Relaxed structures from a DFT study of C on O's site next to Ga on Si's site in SiO2 (P3221)

They can include metastable forms, forms that only their symmetry keeps from distorting, and reference structures, such as a clean host or a free molecule. Many lattices were held, and may come from another functional. Learned potentials proposed many of the starting structures, and made any amorphous part.

A supercell with the defect (1 C, 1 Ga, 95 O and 47 Si atoms, charge -1, net moment 2 μB), relaxed in HSE06:
144
Lattice="-12.2981 4.2602 0 -2.4596 -12.7805 0 7.3788 4.2602 10.8321" pbc="T T T"
Si -8.537 -6.274 0.016
Si -13.424 -6.249 0.011
Si -10.996 -1.986 0.015
Si -6.086 -2.036 0.001
Si -8.564 2.249 0.023
O -4.644 -10.272 0.642
O -2.185 -6.05 0.57
O -4.635 -1.779 0.649
O -12.012 2.687 0.555
O -11.978 -6.033 0.676
O -7.093 -6.015 0.681
O -9.54 -1.773 0.663
O -7.12 2.455 0.699
O -2.169 -10.997 1.142
O -9.539 -6.849 1.14
O -4.633 -6.786 1.142
O -7.086 -2.568 1.145
O -2.153 -2.457 1.138
O -4.641 1.765 1.132
O -12.029 -2.412 1.172
O -9.606 1.814 1.172
Si -11.085 2.091 1.734
Si -3.62 -10.748 1.791
Si -10.977 -6.586 1.815
Si -6.066 -6.518 1.82
Si -1.201 -6.455 1.788
Si -8.535 -2.315 1.811
Si -3.601 -2.228 1.805
Si -6.075 1.977 1.831
O 0.533 -3.533 2.222
O -11.549 -7.967 2.42
O -9.052 -3.705 2.42
O -6.59 -7.891 2.474
O -1.679 -7.837 2.46
O -4.096 -3.607 2.47
O -6.548 0.596 2.509
O -1.661 0.662 2.472
O -3.543 -9.611 2.931
O -1.265 -5.272 2.88
O -3.54 -1.083 2.941
O -10.854 -5.523 2.997
O -5.932 -5.403 2.974
O -8.413 -1.185 2.954
O 1.293 -1.136 2.97
O -5.984 3.112 2.976
Si -0.357 -4.066 3.473
Si -7.533 -8.51 3.626
Si -2.597 -8.496 3.606
Si -10.014 -4.277 3.608
Si -5.002 -4.265 3.632
Si -7.5 -0.062 3.646
Si -2.632 0.063 3.613
Si -10.021 4.23 3.602
O -1.315 -2.887 4.065
O -11.016 -3.2 4.153
O -3.59 1.213 4.208
O -8.482 -7.38 4.259
O -3.54 -7.387 4.287
O -5.954 -3.155 4.299
O -8.44 1.088 4.266
O 1.362 1.116 4.261
O -1.679 -9.164 4.745
O -9.078 3.585 4.738
O -9.027 -4.868 4.76
O -4.046 -4.88 4.776
C 0.699 -4.615 4.785
O -6.575 -0.679 4.814
O -1.749 -0.491 4.85
O -4.146 3.679 4.808
Si -3.547 -6.261 5.445
Si -8.534 -6.242 5.409
Si -1.214 -1.927 5.363
Si -8.554 2.217 5.406
Si 1.291 2.248 5.408
Si -3.64 2.28 5.418
Ga 1.383 -6.229 5.49
Si -6.01 -2.039 5.465
O -7.066 -6.028 6.042
O -9.191 -1.775 5.99
O 0.28 -1.776 5.954
O -4.525 -1.738 6.025
O 2.747 2.466 6.042
O -2.085 -6.073 6.076
O -7.117 2.495 6.078
O -2.186 2.48 6.077
O -4.59 -6.72 6.591
O -2.116 -2.485 6.583
O 2.722 -2.521 6.555
O -4.649 1.76 6.563
O 0.278 1.772 6.575
O -7.075 6.039 6.576
O -6.859 -2.577 6.726
O 0.372 -6.893 6.853
Si -6.057 -6.494 7.209
Si -8.387 -2.315 7.227
Si -3.575 -2.251 7.222
Si 1.251 -2.265 7.154
Si -6.094 2.013 7.227
Si -1.175 1.989 7.235
Si 3.76 2.01 7.206
Si -1.107 -6.567 7.288
O -9.006 -3.677 7.849
O 0.731 -3.622 7.838
O -1.774 -7.9 7.918
O -4.104 -3.63 7.86
O -6.592 0.637 7.888
O -1.677 0.609 7.895
O 3.257 0.624 7.858
O -4.114 4.907 7.859
O 1.323 -1.105 8.281
O -5.998 -5.37 8.365
O -1.154 -5.393 8.424
O -3.533 -1.146 8.398
O -1.13 3.089 8.413
O 3.802 3.14 8.351
O -5.995 3.153 8.364
O 3.946 -5.507 8.455
Si 2.282 -8.488 8.969
Si -0.178 -4.261 9.008
Si -5.045 -4.248 9.016
Si -7.494 -0.035 9.046
Si 2.285 -0.015 8.974
Si -5.046 4.281 9.015
Si -2.612 -0.004 9.06
Si -0.206 4.233 9.071
O 1.366 -7.353 9.644
O 3.802 -3.195 9.662
O -5.96 -3.108 9.686
O -1.073 -3.092 9.659
O -3.556 1.126 9.708
O 1.377 1.127 9.651
O -1.153 5.342 9.748
O -5.973 5.418 9.678
O 3.19 -0.691 10.124
O -4.098 3.643 10.15
O -4.106 -4.896 10.16
O 0.777 -4.861 10.169
O -6.52 -0.585 10.213
O -1.689 -0.626 10.228
O 0.747 3.605 10.215
O 5.631 3.661 10.157
Si 1.288 -6.248 10.808
Si 3.732 -2.049 10.791
Si 6.21 2.317 10.796
